Relaxed structures: amorphous Al0.5La0.5O0.91N0.39 on 4H-SiC

The learned potential PET-MAD made the insulator by melting and quenching. DFT then relaxed each cell, the stacks only partly.

A periodic stack with two interfaces, and hydrogen caps where the channel is cut (Al22C120H24La22N20O48Si120), relaxed in r2SCAN:
376
Lattice="9.2284 5.328 0 -9.2284 5.328 0 0 0 46.9506" pbc="T T T"
Si -0.01 5.35 0.037
Si 1.549 7.954 0.015
Si -1.553 2.689 0.056
Si -6.16 5.312 0.436
C 4.648 4.413 0.543
C -3.084 1.786 0.621
C -0.007 1.802 0.615
C 3.022 1.782 0.639
C -4.587 4.45 0.61
C 1.555 4.464 0.63
C 7.729 4.466 0.618
C -3.076 7.111 0.613
C 0.001 7.114 0.646
C 3.111 7.106 0.576
C -1.546 4.463 0.656
C 1.534 9.746 0.659
Si -0.008 1.78 2.506
Si -1.537 4.449 2.522
Si 1.541 4.446 2.503
Si 4.63 4.436 2.458
Si 7.693 4.447 2.481
Si -3.066 7.111 2.497
Si -0.001 7.104 2.509
Si 3.086 7.094 2.486
Si 6.147 7.094 2.498
Si 3.062 1.788 2.562
Si -4.6 4.434 2.554
Si 1.525 9.758 2.563
C -1.538 0.888 3.142
C 1.538 0.888 3.142
C -6.152 3.552 3.142
C -3.076 3.552 3.142
C 0 3.552 3.142
C 3.076 3.552 3.142
C 6.152 3.552 3.142
C -4.614 6.216 3.142
C -1.538 6.216 3.142
C 1.538 6.216 3.142
C 4.614 6.216 3.142
C 0 8.88 3.142
Si -1.538 0.888 5.036
Si 1.538 0.888 5.036
Si -6.152 3.552 5.036
Si -3.076 3.552 5.036
Si 0 3.552 5.036
Si 3.076 3.552 5.036
Si 6.152 3.552 5.036
Si -4.614 6.216 5.036
Si -1.538 6.216 5.036
Si 1.538 6.216 5.036
Si 4.614 6.216 5.036
Si 0 8.88 5.036
C -3.076 1.776 5.666
C 0 1.776 5.666
C 3.076 1.776 5.666
C -7.69 4.44 5.666
C -4.614 4.44 5.666
C -1.538 4.44 5.666
C 1.538 4.44 5.666
C 4.614 4.44 5.666
C 7.69 4.44 5.666
C -3.076 7.104 5.666
C 0 7.104 5.666
C 3.076 7.104 5.666
Si -3.076 1.776 7.554
Si 0 1.776 7.554
Si 3.076 1.776 7.554
Si -7.69 4.44 7.554
Si -4.614 4.44 7.554
Si -1.538 4.44 7.554
Si 1.538 4.44 7.554
Si 4.614 4.44 7.554
Si 7.69 4.44 7.554
Si -3.076 7.104 7.554
Si 0 7.104 7.554
Si 3.076 7.104 7.554
C 0 0 8.178
C -4.614 2.664 8.178
C -1.538 2.664 8.178
C 1.538 2.664 8.178
C 4.614 2.664 8.178
C -6.152 5.328 8.178
C -3.076 5.328 8.178
C 0 5.328 8.178
C 3.076 5.328 8.178
C 6.152 5.328 8.178
C -1.538 7.992 8.178
C 1.538 7.992 8.178
Si 0 0 10.071
Si -4.614 2.664 10.071
Si -1.538 2.664 10.071
Si 1.538 2.664 10.071
Si 4.614 2.664 10.071
Si -6.152 5.328 10.071
Si -3.076 5.328 10.071
Si 0 5.328 10.071
Si 3.076 5.328 10.071
Si 6.152 5.328 10.071
Si -1.538 7.992 10.071
Si 1.538 7.992 10.071
C -3.076 1.776 10.702
C 0 1.776 10.702
C 3.076 1.776 10.702
C -7.69 4.44 10.702
C -4.614 4.44 10.702
C -1.538 4.44 10.702
C 1.538 4.44 10.702
C 4.614 4.44 10.702
C 7.69 4.44 10.702
C -3.076 7.104 10.702
C 0 7.104 10.702
C 3.076 7.104 10.702
H -3.076 1.776 11.772
H 0 1.776 11.772
H 3.076 1.776 11.772
H -7.69 4.44 11.772
H -4.614 4.44 11.772
H -1.538 4.44 11.772
H 1.538 4.44 11.772
H 4.614 4.44 11.772
H 7.69 4.44 11.772
H -3.076 7.104 11.772
H 0 7.104 11.772
H 3.076 7.104 11.772
H -3.076 1.776 15.632
H 0 1.776 15.632
H 3.076 1.776 15.632
H -7.69 4.44 15.632
H -4.614 4.44 15.632
H -1.538 4.44 15.632
H 1.538 4.44 15.632
H 4.614 4.44 15.632
H 7.69 4.44 15.632
H -3.076 7.104 15.632
H 0 7.104 15.632
H 3.076 7.104 15.632
C -3.076 1.776 16.702
C 0 1.776 16.702
C 3.076 1.776 16.702
C -7.69 4.44 16.702
C -4.614 4.44 16.702
C -1.538 4.44 16.702
C 1.538 4.44 16.702
C 4.614 4.44 16.702
C 7.69 4.44 16.702
C -3.076 7.104 16.702
C 0 7.104 16.702
C 3.076 7.104 16.702
Si 0 0 17.333
Si -4.614 2.664 17.333
Si -1.538 2.664 17.333
Si 1.538 2.664 17.333
Si 4.614 2.664 17.333
Si -6.152 5.328 17.333
Si -3.076 5.328 17.333
Si 0 5.328 17.333
Si 3.076 5.328 17.333
Si 6.152 5.328 17.333
Si -1.538 7.992 17.333
Si 1.538 7.992 17.333
C 0 0 19.227
C -4.614 2.664 19.227
C -1.538 2.664 19.227
C 1.538 2.664 19.227
C 4.614 2.664 19.227
C -6.152 5.328 19.227
C -3.076 5.328 19.227
C 0 5.328 19.227
C 3.076 5.328 19.227
C 6.152 5.328 19.227
C -1.538 7.992 19.227
C 1.538 7.992 19.227
Si -3.076 1.776 19.85
Si 0 1.776 19.85
Si 3.076 1.776 19.85
Si -7.69 4.44 19.85
Si -4.614 4.44 19.85
Si -1.538 4.44 19.85
Si 1.538 4.44 19.85
Si 4.614 4.44 19.85
Si 7.69 4.44 19.85
Si -3.076 7.104 19.85
Si 0 7.104 19.85
Si 3.076 7.104 19.85
C -3.076 1.776 21.738
C 0 1.776 21.738
C 3.076 1.776 21.738
C -7.69 4.44 21.738
C -4.614 4.44 21.738
C -1.538 4.44 21.738
C 1.538 4.44 21.738
C 4.614 4.44 21.738
C 7.69 4.44 21.738
C -3.076 7.104 21.738
C 0 7.104 21.738
C 3.076 7.104 21.738
Si -1.538 0.888 22.369
Si 1.538 0.888 22.369
Si -6.152 3.552 22.369
Si -3.076 3.552 22.369
Si 0 3.552 22.369
Si 3.076 3.552 22.369
Si 6.152 3.552 22.369
Si -4.614 6.216 22.369
Si -1.538 6.216 22.369
Si 1.538 6.216 22.369
Si 4.614 6.216 22.369
Si 0 8.88 22.369
C -1.538 0.888 24.262
C 1.538 0.888 24.262
C -6.152 3.552 24.262
C -3.076 3.552 24.262
C 0 3.552 24.262
C 3.076 3.552 24.262
C 6.152 3.552 24.262
C -4.614 6.216 24.262
C -1.538 6.216 24.262
C 1.538 6.216 24.262
C 4.614 6.216 24.262
C 0 8.88 24.262
Si 1.544 4.435 24.841
Si -3.074 1.778 24.912
Si -0.009 1.772 24.897
Si -4.61 4.433 24.909
Si -1.545 4.44 24.896
Si 4.616 4.434 24.861
Si -6.139 7.101 24.876
Si -3.086 7.096 24.901
Si 0.002 7.109 24.901
Si 3.057 7.113 24.909
Si -1.53 9.766 24.884
Si 1.533 9.761 24.916
C 1.524 4.394 26.736
C 4.622 4.421 26.741
C -6.119 7.096 26.744
C -0.033 1.771 26.797
C -7.701 4.447 26.817
C -4.612 4.409 26.802
C -1.549 4.438 26.773
C -3.101 7.087 26.774
C -0.001 7.102 26.779
C 3.005 7.126 26.84
C 6.142 7.093 26.813
C -1.523 9.748 26.76
Si 3.09 5.327 27.22
Si 1.56 2.585 27.318
Si -0.019 5.334 27.326
Si 6.159 5.295 27.348
Si -6.138 5.324 27.356
Si 9.215 5.323 27.401
Si -1.551 7.946 27.356
Si 4.58 7.951 27.449
Si -1.576 2.695 27.501
Si -3.074 5.32 27.451
Si -4.599 7.993 27.491
Si 1.435 8.045 27.649
O 0.26 5.252 28.94
O 6.131 5.068 28.958
O -6.083 5.493 28.987
O -1.614 7.938 28.971
O -0.045 0.174 29.103
N 1.643 2.603 29.076
O -2.991 5.262 29.064
O 4.491 7.815 29.06
N -1.518 2.747 29.229
N 4.645 2.724 29.236
Al 1.764 4.41 29.32
N 1.217 8.249 29.347
Al 0.023 1.91 29.726
Al -6.014 7.068 29.838
Al -2.914 8.789 29.819
Al -2.301 4.202 30.282
Al -0.017 9.466 30.387
La -5.83 3.861 30.704
La 5.914 6.692 30.715
O 2.143 5.017 30.829
La 0.26 6.589 31.026
N -1.769 9.27 31.206
O 0.233 1.758 31.42
O -1.077 4.822 31.412
N -3.555 3.571 31.505
O -6.268 6.46 31.476
N 1.13 9.579 31.911
Al -7.843 6.053 32.292
N 5.045 5.409 32.499
La 3.077 4.409 32.833
Al 6.749 4.671 32.75
O 1.791 6.782 32.826
La -0.77 3.178 33.131
O 7.507 6.216 33.334
Al 1.741 8.514 33.318
O -5.797 3.63 33.63
La -4.128 5.201 33.711
O 4.075 2.498 33.925
O 1.104 1.214 33.979
O 0.846 4.64 34.29
O 6.647 3.927 34.372
O -2.569 3.552 34.54
Al 1.475 6.309 34.615
La 5.41 6.775 34.567
N 0.888 8.128 34.921
Al -3.786 8.159 34.993
O -2.96 6.612 35.203
La -0.485 10.128 35.245
N 3.162 6.111 35.452
La 2.447 2.046 35.7
O -5.593 5.535 35.877
O 6.952 6.195 36.406
La 2.83 8.619 36.366
O 4.532 3.128 36.517
La -1.576 3.421 36.792
N -3.787 3.633 37.389
La -3.603 6.208 37.371
O 1.292 3.417 37.52
La 3.122 5.023 37.56
N 0.116 10.094 37.636
O -1.47 5.348 38.054
O 1.981 6.966 38.248
La 7.198 5.355 38.454
O -6.284 4.135 38.569
O -2.536 8.141 38.856
O -1.004 2.331 38.971
Al 0.768 2.599 38.985
Al -4.613 3.855 39.02
Al -7.825 4.929 39.009
La -0.41 7.25 38.989
N 1.878 1.287 39.561
O 4.673 4.763 39.589
O -3.931 5.349 39.782
Al 2.527 7.824 39.755
N 4.403 7.755 40.107
N 1.111 8.919 40.315
La -1.98 4.088 40.468
La -4.234 7.693 40.467
O 0.935 3.491 40.663
Al 4.264 6.049 40.715
O 2.417 6.197 40.858
N -0.652 5.862 41.015
Al 1.693 1.904 41.248
Al 1.013 5.18 41.33
Al 1.105 9.577 41.98
O 0.746 0.745 42.261
O 3.07 2.248 42.293
O 4.783 5.776 42.379
O -3.144 7.704 42.385
O -2.434 3.551 42.92
O -6.635 4.155 42.989
O -0.056 8.693 42.97
O 1.262 5.149 43.05
La -1.363 6.498 43.321
La 3.098 7.152 43.504
La -1.344 1.119 43.719
La 5.111 3.943 43.893
La -6.578 6.185 44.08
Al -2.987 3.657 44.55
Al 1.475 4.556 44.653
Al 0.052 8.939 44.687
N 3.066 5.304 45.143
N 6.389 5.457 45.136
O -4.483 2.872 45.231
N -8.936 5.374 45.192
N -1.469 8.05 45.206
O 1.473 2.841 45.267
O -3.043 5.252 45.276
O -4.855 7.595 45.346
O 1.501 8.057 45.329
O -1.646 2.792 45.368
O 0.018 5.278 45.36
Si 3.124 5.32 46.839
Si 6.225 5.343 46.818
Si 0.025 0.043 46.88
Si -4.591 2.666 46.897
Si 1.486 2.717 46.935
Si -3.041 5.372 46.925
Si -4.633 7.928 46.927
Si -1.54 8.02 46.882

A periodic stack with two interfaces, and hydrogen caps where the channel is cut (Al22C120H24La22N20O48Si120), relaxed in r2SCAN:
376
Lattice="9.2284 5.328 0 -9.2284 5.328 0 0 0 46.5368" pbc="T T T"
Si -1.559 2.679 0.009
Si -3.055 5.341 -0.001
Si -1.506 7.982 0.023
Si 4.595 7.989 0.327
Si 0.027 0.022 0.355
C 1.563 4.455 0.536
C 0 1.802 0.645
C 3.092 1.819 0.616
C -1.531 4.438 0.634
C -7.659 4.459 0.61
C -4.621 4.459 0.595
C -3.061 7.116 0.644
C 0.03 7.107 0.601
C 3.058 7.11 0.634
C 6.147 7.097 0.636
C -1.517 9.776 0.626
C 4.662 4.463 0.652
Si 0.007 1.79 2.547
Si 3.08 1.792 2.49
Si -7.684 4.439 2.533
Si -1.53 4.446 2.497
Si 1.546 4.442 2.453
Si 4.618 4.441 2.503
Si -4.613 4.45 2.534
Si -3.07 7.104 2.505
Si 0.007 7.094 2.476
Si 3.064 7.095 2.529
Si 6.147 7.098 2.547
Si -1.542 9.759 2.549
C -1.538 0.888 3.142
C 1.538 0.888 3.142
C -6.152 3.552 3.142
C -3.076 3.552 3.142
C 0 3.552 3.142
C 3.076 3.552 3.142
C 6.152 3.552 3.142
C -4.614 6.216 3.142
C -1.538 6.216 3.142
C 1.538 6.216 3.142
C 4.614 6.216 3.142
C 0 8.88 3.142
Si -1.538 0.888 5.036
Si 1.538 0.888 5.036
Si -6.152 3.552 5.036
Si -3.076 3.552 5.036
Si 0 3.552 5.036
Si 3.076 3.552 5.036
Si 6.152 3.552 5.036
Si -4.614 6.216 5.036
Si -1.538 6.216 5.036
Si 1.538 6.216 5.036
Si 4.614 6.216 5.036
Si 0 8.88 5.036
C -3.076 1.776 5.666
C 0 1.776 5.666
C 3.076 1.776 5.666
C -7.69 4.44 5.666
C -4.614 4.44 5.666
C -1.538 4.44 5.666
C 1.538 4.44 5.666
C 4.614 4.44 5.666
C 7.69 4.44 5.666
C -3.076 7.104 5.666
C 0 7.104 5.666
C 3.076 7.104 5.666
Si -3.076 1.776 7.554
Si 0 1.776 7.554
Si 3.076 1.776 7.554
Si -7.69 4.44 7.554
Si -4.614 4.44 7.554
Si -1.538 4.44 7.554
Si 1.538 4.44 7.554
Si 4.614 4.44 7.554
Si 7.69 4.44 7.554
Si -3.076 7.104 7.554
Si 0 7.104 7.554
Si 3.076 7.104 7.554
C 0 0 8.178
C -4.614 2.664 8.178
C -1.538 2.664 8.178
C 1.538 2.664 8.178
C 4.614 2.664 8.178
C -6.152 5.328 8.178
C -3.076 5.328 8.178
C 0 5.328 8.178
C 3.076 5.328 8.178
C 6.152 5.328 8.178
C -1.538 7.992 8.178
C 1.538 7.992 8.178
Si 0 0 10.071
Si -4.614 2.664 10.071
Si -1.538 2.664 10.071
Si 1.538 2.664 10.071
Si 4.614 2.664 10.071
Si -6.152 5.328 10.071
Si -3.076 5.328 10.071
Si 0 5.328 10.071
Si 3.076 5.328 10.071
Si 6.152 5.328 10.071
Si -1.538 7.992 10.071
Si 1.538 7.992 10.071
C -3.076 1.776 10.702
C 0 1.776 10.702
C 3.076 1.776 10.702
C -7.69 4.44 10.702
C -4.614 4.44 10.702
C -1.538 4.44 10.702
C 1.538 4.44 10.702
C 4.614 4.44 10.702
C 7.69 4.44 10.702
C -3.076 7.104 10.702
C 0 7.104 10.702
C 3.076 7.104 10.702
H -3.076 1.776 11.772
H 0 1.776 11.772
H 3.076 1.776 11.772
H -7.69 4.44 11.772
H -4.614 4.44 11.772
H -1.538 4.44 11.772
H 1.538 4.44 11.772
H 4.614 4.44 11.772
H 7.69 4.44 11.772
H -3.076 7.104 11.772
H 0 7.104 11.772
H 3.076 7.104 11.772
H -3.076 1.776 15.632
H 0 1.776 15.632
H 3.076 1.776 15.632
H -7.69 4.44 15.632
H -4.614 4.44 15.632
H -1.538 4.44 15.632
H 1.538 4.44 15.632
H 4.614 4.44 15.632
H 7.69 4.44 15.632
H -3.076 7.104 15.632
H 0 7.104 15.632
H 3.076 7.104 15.632
C -3.076 1.776 16.702
C 0 1.776 16.702
C 3.076 1.776 16.702
C -7.69 4.44 16.702
C -4.614 4.44 16.702
C -1.538 4.44 16.702
C 1.538 4.44 16.702
C 4.614 4.44 16.702
C 7.69 4.44 16.702
C -3.076 7.104 16.702
C 0 7.104 16.702
C 3.076 7.104 16.702
Si 0 0 17.333
Si -4.614 2.664 17.333
Si -1.538 2.664 17.333
Si 1.538 2.664 17.333
Si 4.614 2.664 17.333
Si -6.152 5.328 17.333
Si -3.076 5.328 17.333
Si 0 5.328 17.333
Si 3.076 5.328 17.333
Si 6.152 5.328 17.333
Si -1.538 7.992 17.333
Si 1.538 7.992 17.333
C 0 0 19.227
C -4.614 2.664 19.227
C -1.538 2.664 19.227
C 1.538 2.664 19.227
C 4.614 2.664 19.227
C -6.152 5.328 19.227
C -3.076 5.328 19.227
C 0 5.328 19.227
C 3.076 5.328 19.227
C 6.152 5.328 19.227
C -1.538 7.992 19.227
C 1.538 7.992 19.227
Si -3.076 1.776 19.85
Si 0 1.776 19.85
Si 3.076 1.776 19.85
Si -7.69 4.44 19.85
Si -4.614 4.44 19.85
Si -1.538 4.44 19.85
Si 1.538 4.44 19.85
Si 4.614 4.44 19.85
Si 7.69 4.44 19.85
Si -3.076 7.104 19.85
Si 0 7.104 19.85
Si 3.076 7.104 19.85
C -3.076 1.776 21.738
C 0 1.776 21.738
C 3.076 1.776 21.738
C -7.69 4.44 21.738
C -4.614 4.44 21.738
C -1.538 4.44 21.738
C 1.538 4.44 21.738
C 4.614 4.44 21.738
C 7.69 4.44 21.738
C -3.076 7.104 21.738
C 0 7.104 21.738
C 3.076 7.104 21.738
Si -1.538 0.888 22.369
Si 1.538 0.888 22.369
Si -6.152 3.552 22.369
Si -3.076 3.552 22.369
Si 0 3.552 22.369
Si 3.076 3.552 22.369
Si 6.152 3.552 22.369
Si -4.614 6.216 22.369
Si -1.538 6.216 22.369
Si 1.538 6.216 22.369
Si 4.614 6.216 22.369
Si 0 8.88 22.369
C -1.538 0.888 24.262
C 1.538 0.888 24.262
C -6.152 3.552 24.262
C -3.076 3.552 24.262
C 0 3.552 24.262
C 3.076 3.552 24.262
C 6.152 3.552 24.262
C -4.614 6.216 24.262
C -1.538 6.216 24.262
C 1.538 6.216 24.262
C 4.614 6.216 24.262
C 0 8.88 24.262
Si -0.009 1.764 24.886
Si -4.618 4.433 24.878
Si -1.538 4.443 24.867
Si 1.54 4.441 24.883
Si 4.616 4.442 24.922
Si -6.15 7.102 24.865
Si -3.077 7.106 24.872
Si 0.005 7.102 24.906
Si 3.08 7.102 24.902
Si 6.141 7.091 24.905
Si -1.54 9.76 24.919
Si 1.527 9.768 24.878
C -1.552 4.439 26.736
C -6.162 7.089 26.734
C -3.089 7.091 26.739
C -0.03 1.748 26.79
C -4.634 4.423 26.771
C 1.529 4.425 26.765
C 4.604 4.438 26.824
C 0.017 7.083 26.815
C 3.071 7.1 26.793
C 6.126 7.071 26.797
C -1.542 9.727 26.816
C 1.51 9.769 26.753
Si 1.519 2.645 27.291
Si -1.575 2.654 27.329
Si -6.189 5.31 27.321
Si -3.095 5.33 27.3
Si -0.005 5.292 27.403
Si 3.051 5.322 27.444
Si -1.551 7.919 27.434
Si -4.621 7.982 27.414
Si 1.552 8.012 27.401
Si 6.159 5.292 27.532
Si 4.603 7.973 27.451
Si -0.02 10.623 27.461
O 1.588 2.52 28.936
O -1.687 2.805 28.954
O -0.001 5.203 29.04
O -6.297 5.332 29.005
O -3.099 5.324 29.003
O 1.679 8.189 29.041
O 2.986 5.409 29.07
N -4.657 7.78 29.108
O -0.092 10.512 29.128
N -4.596 2.79 29.219
N -1.629 7.805 29.161
N 6.266 5.239 29.254
Al 3.01 1.745 29.59
Al -3.036 3.666 29.724
Al -3.178 7 29.804
Al -1.503 9.56 29.751
Al -6.105 3.587 29.998
La 4.547 5.948 30.546
La 0.057 3.238 30.614
La 0.388 6.755 30.653
O -2.253 3.871 31.245
O 2.727 1.897 31.339
O -5.553 4.666 31.341
O 2.398 7.75 31.335
O -0.916 9.039 31.392
O -3.525 6.766 31.562
La -8.352 5.051 31.837
O 1.163 4.705 31.999
Al -5.165 6.228 31.97
O -0.225 1.649 32.22
O 4.785 7.521 32.656
Al 3.012 7.654 33.004
La -2.904 4.365 33.26
La 2.671 3.561 33.421
O -1.201 6.072 33.393
La -2.066 8.228 33.544
O -5.408 6.255 33.693
O 2.151 9.156 33.655
Al -0.398 1.496 33.969
O 5.01 4.045 34.071
N 2.708 6.192 34.123
N -0.52 10.318 34.089
O 1.054 2.352 34.585
O -1.73 2.501 34.656
Al -5.99 4.942 34.697
La 5.137 6.395 34.69
O -4.639 3.85 34.925
La 0.519 5.733 34.875
Al 0.823 9.426 34.912
O 0.066 7.916 35.413
Al 4.987 3.484 35.833
N -3.068 7.453 35.768
N -7.277 5.04 36.012
O 3.299 3.635 36.31
Al -1.367 2.96 36.362
O -2.51 4.339 36.556
Al -4.212 3.688 36.656
O 0.1 3.956 36.688
O 5.907 4.79 36.72
La 1.627 2.069 36.916
Al -3.143 6.053 36.91
N 4.912 7.259 36.936
La -1.337 8.814 37.151
N -4.793 5.217 37.528
N -1.342 1.683 37.729
Al -6.634 4.541 37.679
Al 6.166 6.294 37.857
O -1.743 6.615 37.923
La 3.258 5.885 38.028
O 2.367 8.136 38.114
La -1.08 4.435 38.997
N -7.386 5.614 38.972
N 5.262 5.856 39.463
O -3.653 8.2 39.502
Al -2.14 7.326 39.6
N -0.918 8.709 39.596
La -5.154 6.37 39.718
O 1.127 5.579 39.775
La -0.285 0.619 39.947
O 3.202 3.706 39.866
N -2.703 5.662 40.118
La 1.255 8.045 40.148
O 0.291 2.954 40.191
Al 4.88 4.244 40.366
Al 1.631 4.039 40.558
La 5.463 6.991 41.654
O 3.084 7.558 41.838
Al -3.058 5.409 41.873
O 0.657 9.617 41.946
O -1.478 0.968 42.05
O -4.855 5.738 42.023
O -2.653 3.723 42.221
N 5.158 4.505 42.227
O 1.673 3.894 42.3
O -1.971 6.651 42.6
La -1.537 9.342 42.814
La -6.58 4.119 43.147
La -0.563 3.051 43.159
La 3.248 2.202 43.372
La 1.76 6.068 43.397
Al 4.854 4.587 44.085
Al -1.67 6.291 44.264
N -0.169 5.325 44.697
N 1.688 8.097 44.736
O 1.389 2.525 44.844
N 4.718 2.881 44.802
N 3.414 5.468 44.783
O 6.316 5.244 44.868
O -3.04 5.417 44.926
O -6.141 5.548 44.898
O -1.507 7.956 44.922
O -1.641 2.483 44.972
Si -0.002 5.319 46.401
Si 1.546 8.01 46.398
Si 1.545 2.67 46.457
Si 4.657 2.707 46.478
Si 3.155 5.34 46.453
Si 6.18 5.326 46.506
Si -6.147 5.408 46.505
